Relaxed surfaces of Ba2MgSe3 (Pnma)

Miller indices refer to the conventional cell with roughly a = 9.2 Å, b = 4.5 Å, c = 17.8 Å. A slab's termination, or an adsorbate's site, needn't be the most stable one. Unless it was free, the lattice is the bulk crystal's, which may come from another functional.

A (001) slab (8 Ba, 4 Mg and 12 Se atoms), relaxed in r2SCAN+rVV10 with the first 10 atoms held:
24
Lattice="4.4808 0 0 0 9.2002 0 0 0 32.1844" pbc="T T F"
Ba 3.361 2.179 12.233
Ba 1.12 7.021 13.79
Se 1.12 1.143 14.299
Se 3.361 4.657 14.768
Mg 1.12 3.452 15.367
Ba 3.361 0.75 16.817
Se 1.12 7.534 17.062
Se 1.12 2.934 17.878
Ba 3.361 5.35 18.123
Mg 1.12 8.052 19.573
Ba 1.12 3.839 8.188
Se 3.361 6.199 8.158
Se 3.361 1.672 8.879
Ba 1.12 8.481 9.204
Mg 3.361 5.768 10.672
Se 1.12 4.564 11.349
Se 3.361 8.078 11.718
Se 3.361 0.024 20.225
Se 1.12 5.719 20.601
Ba 1.12 2.457 21.142
Ba 3.361 6.552 22.7
Se 3.361 3.363 23.217
Se 1.12 8.895 23.762
Mg 3.361 0.991 23.866

A (210) slab (32 Ba, 16 Mg and 48 Se atoms), relaxed in r2SCAN+rVV10:
96
Lattice="12.8434 0 0 0 17.8341 0 0 0 28.6418" pbc="T T F"
Se 11.293 12.782 8.127
Se 4.871 13.969 8.127
Mg 4.473 11.514 8.282
Mg 10.895 15.237 8.282
Ba 8.013 12.804 8.364
Ba 1.592 13.947 8.364
Se 2.168 10.716 8.719
Se 8.59 16.036 8.719
Ba 12.048 9.496 8.894
Ba 5.626 17.255 8.894
Se 6.292 10.285 9.35
Se 12.714 16.466 9.35
Se 3.145 1.219 9.475
Se 9.566 7.698 9.475
Ba 10.473 0.789 10.415
Se 7.265 1.745 10.422
Se 0.844 7.172 10.422
Ba 4.052 8.129 10.415
Ba 1.372 3.864 10.698
Se 10.912 3.985 10.668
Se 4.49 4.932 10.668
Ba 7.794 5.053 10.698
Mg 4.827 2.417 10.949
Mg 11.249 6.5 10.949
Mg 1.601 11.271 11.225
Mg 8.023 15.48 11.225
Se 8.361 12.955 11.513
Se 1.939 13.796 11.513
Ba 5.082 12.771 11.551
Ba 11.504 13.98 11.551
Ba 8.762 9.651 11.826
Ba 2.34 17.1 11.826
Se 12.006 10.705 11.921
Se 5.585 16.046 11.921
Se 0.022 1.266 12.674
Se 6.444 7.651 12.674
Se 3.283 10.21 12.761
Se 9.705 16.541 12.761
Se 4.123 1.772 13.51
Se 10.545 7.145 13.51
Ba 7.327 0.809 13.569
Ba 0.905 8.108 13.569
Ba 11.042 3.813 13.914
Se 7.755 4.085 13.873
Se 1.333 4.832 13.873
Ba 4.62 5.104 13.914
Mg 1.714 2.327 14.236
Mg 8.136 6.59 14.236
Mg 11.298 11.244 14.405
Mg 4.876 15.507 14.405
Ba 1.97 12.73 14.728
Ba 8.392 14.021 14.728
Se 5.258 13.002 14.769
Se 11.679 13.749 14.769
Ba 5.685 9.726 15.073
Se 8.889 10.689 15.132
Se 2.467 16.062 15.132
Ba 12.107 17.025 15.073
Se 9.729 1.293 15.881
Se 3.308 7.624 15.881
Se 0.147 10.183 15.967
Se 6.569 16.568 15.967
Se 1.006 1.788 16.721
Se 7.428 7.129 16.721
Ba 4.25 0.734 16.815
Ba 10.672 8.183 16.815
Ba 7.93 3.854 17.091
Se 4.651 4.038 17.128
Se 11.073 4.879 17.128
Ba 1.508 5.063 17.091
Mg 11.411 2.354 17.416
Mg 4.989 6.563 17.416
Mg 8.185 11.334 17.693
Mg 1.763 15.417 17.693
Ba 11.64 12.781 17.943
Ba 5.218 13.97 17.943
Se 2.1 12.902 17.974
Se 8.522 13.849 17.974
Ba 2.539 9.706 18.226
Se 5.747 10.662 18.22
Se 12.169 16.089 18.22
Ba 8.961 17.046 18.226
Se 9.867 10.136 19.167
Se 3.446 16.615 19.167
Se 6.72 1.368 19.291
Se 0.299 7.549 19.291
Ba 0.964 0.579 19.747
Ba 7.386 8.338 19.747
Se 10.844 1.799 19.923
Se 4.422 7.118 19.923
Ba 4.999 3.887 20.278
Ba 11.42 5.03 20.278
Mg 8.539 2.597 20.36
Mg 2.117 6.32 20.36
Se 1.72 3.865 20.515
Se 8.141 5.052 20.515

A (101) slab (16 Ba, 8 Mg and 24 Se atoms), relaxed in r2SCAN+rVV10:
48
Lattice="4.4808 0 0 0 20.0673 0 0 0 34.3096" pbc="T T F"
Ba 3.361 9.272 8.322
Se 1.12 11.275 9.245
Se 1.12 7.307 9.448
Se 1.12 15.3 10.596
Mg 1.12 9.393 11.035
Ba 3.361 17.528 11.017
Ba 3.361 12.85 11.193
Ba 3.361 6.051 11.511
Se 1.12 19.511 12.239
Se 3.361 9.501 12.262
Se 3.361 3.15 12.39
Mg 3.361 0.713 12.909
Mg 1.12 15.281 13.153
Se 1.12 12.793 13.689
Se 1.12 6.458 13.918
Se 3.361 16.359 14.002
Ba 1.12 3.087 14.723
Ba 1.12 9.727 14.89
Mg 3.361 6.357 15.269
Se 3.361 0.654 15.511
Ba 1.12 18.44 15.596
Ba 3.361 13.705 16.015
Se 3.361 8.406 16.772
Se 3.361 4.407 16.873
Se 1.12 15.66 17.436
Se 1.12 11.661 17.537
Ba 1.12 6.362 18.294
Ba 3.361 1.627 18.714
Se 1.12 19.414 18.799
Mg 1.12 13.71 19.041
Ba 3.361 10.34 19.419
Ba 3.361 16.981 19.586
Se 1.12 3.708 20.308
Se 3.361 13.609 20.391
Se 3.361 7.275 20.62
Mg 3.361 4.787 21.156
Mg 1.12 19.354 21.4
Se 1.12 16.918 21.919
Se 1.12 10.566 22.048
Se 3.361 0.556 22.071
Ba 1.12 14.016 22.799
Ba 1.12 7.217 23.117
Ba 1.12 2.54 23.293
Mg 3.361 10.675 23.275
Se 3.361 4.768 23.714
Se 3.361 12.76 24.861
Se 3.361 8.793 25.065
Ba 1.12 10.796 25.987

A (111) slab (24 Ba, 12 Mg and 36 Se atoms), relaxed in r2SCAN+rVV10:
72
Lattice="10.2333 0 0 1.9619 18.2834 0 0 0 28.5163" pbc="T T F"
Se 4.256 2.696 8.245
Ba 8.72 14.633 8.267
Mg 5.397 12.97 8.87
Se 7.52 11.731 8.969
Se 9.958 17.437 9.104
Se 5.783 15.43 9.154
Mg 6.085 3.721 9.474
Se 3.266 12.074 9.747
Se 5.968 6.143 9.755
Ba 4.855 0.228 9.974
Ba 5.67 9.24 10.204
Ba 2.972 4.995 10.27
Ba 2.696 15.318 10.34
Ba 10.594 10.697 10.546
Ba 9.752 1.595 10.648
Se 2.447 8.194 10.952
Se 10.058 13.964 11.062
Se 10.166 4.719 11.38
Mg 9.669 16.498 11.456
Se 8.556 8.579 11.612
Se 6.743 2.376 11.668
Se 2.539 1.648 11.861
Mg 10.619 7.176 12.078
Ba 6.949 13.591 12.077
Mg 3.485 11.998 12.384
Ba 7.293 5.668 12.612
Se 11.721 17.362 12.648
Se 7.598 16.761 12.985
Mg 4.548 2.609 13.103
Se 5.586 10.76 13.065
Se 3.961 14.417 13.131
Se 4.077 5.08 13.447
Se 1.436 11.163 13.723
Ba 3.595 8.357 14.022
Ba 4.494 17.535 13.982
Ba 1.142 3.871 14.249
Ba 11.053 14.412 14.267
Ba 7.701 0.749 14.534
Ba 8.6 9.927 14.494
Se 10.76 7.12 14.794
Se 8.119 13.204 15.07
Se 8.234 3.866 15.386
Mg 7.648 15.674 15.413
Se 4.597 1.522 15.531
Se 6.609 7.523 15.451
Se 0.474 0.922 15.869
Ba 4.902 12.616 15.905
Mg 8.711 6.285 16.133
Ba 5.246 4.692 16.44
Mg 1.577 11.107 16.439
Se 9.656 16.635 16.656
Se 5.452 15.907 16.849
Se 3.639 9.704 16.904
Mg 2.527 1.785 17.06
Se 2.029 13.564 17.136
Se 2.137 4.32 17.454
Se 9.748 10.089 17.564
Ba 2.443 16.689 17.869
Ba 1.601 7.586 17.97
Ba 9.5 2.965 18.176
Ba 9.223 13.288 18.247
Ba 6.526 9.043 18.312
Ba 7.34 18.056 18.543
Se 8.929 6.209 18.769
Se 6.227 12.14 18.761
Mg 6.11 14.562 19.042
Se 2.237 0.846 19.412
Se 6.412 2.853 19.362
Se 4.676 6.553 19.548
Mg 6.798 5.314 19.647
Ba 3.475 3.65 20.249
Se 7.939 15.587 20.272

A (101) slab (16 Ba, 8 Mg and 24 Se atoms), relaxed in r2SCAN+rVV10:
48
Lattice="4.4808 0 0 0 20.0673 0 0 0 32.0332" pbc="T T F"
Mg 1.12 10.969 8.249
Se 1.12 8.539 8.641
Se 3.361 12.218 8.689
Se 1.12 2.152 8.755
Ba 1.12 18.939 9.68
Ba 1.12 5.539 9.784
Mg 3.361 2.174 9.956
Se 3.361 16.624 10.15
Ba 1.12 14.289 10.364
Ba 3.361 9.455 10.837
Se 3.361 4.213 11.548
Se 3.361 0.165 11.617
Se 1.12 11.501 12.245
Se 1.12 7.454 12.42
Ba 1.12 2.12 13.025
Se 1.12 15.229 13.519
Ba 3.361 17.531 13.479
Mg 1.12 9.529 13.878
Ba 3.361 6.134 14.289
Ba 3.361 12.798 14.297
Se 3.361 9.527 15.229
Se 1.12 19.489 15.162
Se 3.361 2.982 15.29
Mg 3.361 0.503 15.959
Mg 1.12 15.347 16.075
Se 1.12 12.868 16.744
Se 1.12 6.323 16.804
Se 3.361 16.428 16.871
Ba 1.12 3.051 17.736
Ba 1.12 9.715 17.744
Mg 3.361 6.32 18.155
Se 3.361 0.62 18.514
Ba 1.12 18.386 18.554
Ba 3.361 13.729 19.008
Se 3.361 8.396 19.613
Se 3.361 4.348 19.788
Se 1.12 15.684 20.416
Se 1.12 11.636 20.485
Ba 1.12 6.395 21.197
Ba 3.361 1.56 21.67
Se 1.12 19.293 21.883
Mg 1.12 13.676 22.077
Ba 3.361 10.311 22.249
Ba 3.361 16.978 22.353
Se 1.12 3.631 23.344
Se 3.361 13.698 23.278
Se 3.361 7.31 23.392
Mg 3.361 4.881 23.784

A (001) slab (8 Ba, 4 Mg and 12 Se atoms), relaxed in r2SCAN+rVV10:
24
Lattice="4.4808 0 0 0 9.2002 0 0 0 32.0766" pbc="T T F"
Ba 3.361 6.688 8.307
Se 3.361 3.625 8.424
Se 1.12 8.958 8.779
Mg 3.361 1.243 9.224
Ba 1.12 3.809 10.906
Se 3.361 6.249 11.32
Se 3.361 1.586 11.848
Ba 1.12 8.452 12.243
Mg 3.361 5.714 13.816
Se 1.12 4.485 14.328
Se 3.361 8.053 14.794
Ba 3.361 2.127 15.187
Ba 1.12 7.073 16.89
Se 1.12 1.148 17.283
Se 3.361 4.715 17.748
Mg 1.12 3.487 18.261
Ba 3.361 0.748 19.833
Se 1.12 7.614 20.229
Se 1.12 2.951 20.756
Ba 3.361 5.391 21.171
Mg 1.12 7.958 22.853
Se 3.361 0.242 23.297
Se 1.12 5.575 23.653
Ba 1.12 2.512 23.769

A (001) slab (16 Ba, 8 Mg and 24 Se atoms), relaxed in r2SCAN+rVV10 with the first 27 atoms held:
48
Lattice="4.4808 0 0 0 9.2002 0 0 0 50.0185" pbc="T T F"
Mg 1.12 3.452 15.367
Ba 3.361 0.75 16.817
Se 1.12 7.534 17.062
Se 1.12 2.934 17.878
Ba 3.361 5.35 18.123
Mg 1.12 8.052 19.573
Se 3.361 0.057 20.172
Se 1.12 5.743 20.641
Ba 1.12 2.421 21.15
Ba 3.361 6.779 22.707
Se 3.361 3.457 23.216
Se 1.12 9.143 23.685
Mg 3.361 1.148 24.284
Ba 1.12 3.85 25.734
Se 3.361 6.266 25.979
Se 3.361 1.666 26.795
Ba 1.12 8.451 27.04
Mg 3.361 5.748 28.49
Se 1.12 4.543 29.089
Se 3.361 8.057 29.558
Ba 3.361 2.179 30.067
Ba 1.12 7.021 31.624
Se 1.12 1.143 32.133
Se 3.361 4.657 32.602
Mg 1.12 3.452 33.201
Ba 3.361 0.75 34.651
Se 1.12 7.534 34.896
Ba 1.12 3.817 8.192
Se 3.361 6.174 8.167
Se 3.361 1.644 8.866
Ba 1.12 8.453 9.203
Mg 3.361 5.746 10.685
Se 1.12 4.541 11.356
Se 3.361 8.059 11.721
Ba 3.361 2.144 12.206
Ba 1.12 7.032 13.816
Se 1.12 1.139 14.298
Se 3.361 4.665 14.775
Se 1.12 2.925 35.7
Ba 3.361 5.343 35.923
Mg 1.12 8.059 37.428
Se 3.361 0.035 38.066
Se 1.12 5.716 38.423
Ba 1.12 2.466 38.967
Ba 3.361 6.537 40.528
Se 3.361 3.354 41.049
Se 1.12 8.877 41.586
Mg 3.361 0.975 41.673

A (210) slab (48 Ba, 24 Mg and 72 Se atoms), relaxed in r2SCAN+rVV10 with the first 44 atoms held:
144
Lattice="12.8434 0 0 0 17.8341 0 0 0 35.0612" pbc="T T F"
Ba 1.977 12.722 14.6
Ba 8.398 14.029 14.6
Se 5.27 12.967 14.681
Se 11.692 13.784 14.681
Ba 5.638 9.696 15.039
Ba 12.06 17.055 15.039
Se 8.894 10.673 15.083
Se 2.473 16.078 15.083
Se 9.754 1.288 15.921
Se 3.333 7.629 15.921
Se 0.131 10.205 15.93
Se 6.553 16.546 15.93
Ba 4.248 0.779 16.813
Se 0.991 1.756 16.768
Se 7.413 7.161 16.768
Ba 10.67 8.138 16.813
Se 4.616 4.05 17.171
Se 11.037 4.867 17.171
Ba 7.909 3.805 17.251
Ba 1.487 5.112 17.251
Mg 11.408 2.356 17.532
Mg 4.986 6.561 17.532
Mg 8.194 11.273 17.529
Mg 1.773 15.478 17.529
Ba 11.694 12.722 17.81
Ba 5.272 14.029 17.81
Se 2.144 12.967 17.891
Se 8.565 13.784 17.891
Ba 2.511 9.696 18.249
Ba 8.933 17.055 18.249
Se 5.768 10.673 18.293
Se 12.19 16.078 18.293
Se 6.628 1.288 19.131
Se 0.206 7.629 19.131
Se 9.848 10.205 19.14
Se 3.427 16.546 19.14
Ba 1.121 0.779 20.022
Se 10.708 1.756 19.978
Se 4.287 7.161 19.978
Ba 7.543 8.138 20.022
Se 1.489 4.05 20.38
Se 7.911 4.867 20.38
Ba 4.783 3.805 20.461
Ba 11.204 5.112 20.461
Se 11.301 12.795 8.079
Se 4.879 13.956 8.079
Mg 4.479 11.497 8.229
Mg 10.901 15.255 8.229
Ba 8.026 12.805 8.309
Ba 1.604 13.946 8.309
Se 2.172 10.704 8.669
Se 8.593 16.047 8.669
Ba 12.049 9.468 8.872
Ba 5.627 17.283 8.872
Se 6.3 10.279 9.315
Se 12.722 16.472 9.315
Se 3.156 1.242 9.48
Se 9.578 7.675 9.48
Ba 10.49 0.814 10.411
Se 7.271 1.738 10.441
Se 0.849 7.179 10.441
Ba 4.069 8.103 10.411
Se 10.926 3.985 10.722
Se 4.504 4.932 10.722
Ba 1.387 3.874 10.774
Ba 7.809 5.043 10.774
Mg 4.834 2.421 10.981
Mg 11.256 6.496 10.981
Mg 1.604 11.252 11.165
Mg 8.026 15.5 11.165
Ba 5.089 12.761 11.47
Se 8.369 12.962 11.451
Se 1.947 13.789 11.451
Ba 11.51 13.99 11.47
Ba 8.752 9.634 11.797
Ba 2.331 17.117 11.797
Se 12.008 10.714 11.881
Se 5.586 16.037 11.881
Se 0.027 1.268 12.698
Se 6.449 7.649 12.698
Se 3.279 10.205 12.722
Se 9.7 16.546 12.722
Se 4.11 1.76 13.528
Se 10.532 7.157 13.528
Ba 7.346 0.836 13.594
Ba 0.924 8.081 13.594
Se 7.755 4.08 13.942
Se 1.333 4.837 13.942
Ba 11.042 3.821 14.003
Ba 4.62 5.096 14.003
Mg 1.701 2.335 14.307
Mg 8.123 6.582 14.307
Mg 11.309 11.256 14.348
Mg 4.887 15.495 14.348
Mg 8.294 2.339 20.713
Mg 1.872 6.578 20.713
Mg 5.058 11.252 20.754
Mg 11.48 15.499 20.754
Ba 8.561 12.738 21.059
Se 11.848 12.997 21.119
Se 5.426 13.754 21.119
Ba 2.139 14.013 21.059
Ba 12.257 9.753 21.467
Se 2.649 10.677 21.533
Se 9.071 16.074 21.533
Ba 5.835 16.998 21.467
Se 3.481 1.288 22.339
Se 9.902 7.629 22.339
Se 6.732 10.185 22.363
Se 0.31 16.566 22.363
Se 7.595 1.797 23.18
Se 1.173 7.12 23.18
Ba 10.85 0.717 23.264
Ba 4.428 8.2 23.264
Ba 1.671 3.844 23.591
Se 11.234 4.045 23.61
Se 4.812 4.872 23.61
Ba 8.092 5.073 23.591
Mg 5.155 2.334 23.896
Mg 11.577 6.583 23.896
Mg 1.925 11.338 24.08
Mg 8.347 15.413 24.08
Ba 5.372 12.791 24.287
Se 8.677 12.902 24.34
Se 2.255 13.849 24.34
Ba 11.794 13.96 24.287
Se 12.332 10.655 24.62
Se 5.91 16.096 24.62
Ba 9.112 9.731 24.651
Ba 2.691 17.02 24.651
Se 3.603 10.159 25.581
Se 10.025 16.592 25.581
Se 0.459 1.362 25.747
Se 6.88 7.555 25.747
Ba 7.554 0.551 26.189
Ba 1.132 8.366 26.189
Se 4.587 1.787 26.392
Se 11.009 7.13 26.392
Mg 2.28 2.579 26.832
Ba 11.577 3.888 26.753
Ba 5.155 5.029 26.753
Mg 8.702 6.338 26.832
Se 8.302 3.878 26.983
Se 1.88 5.039 26.983
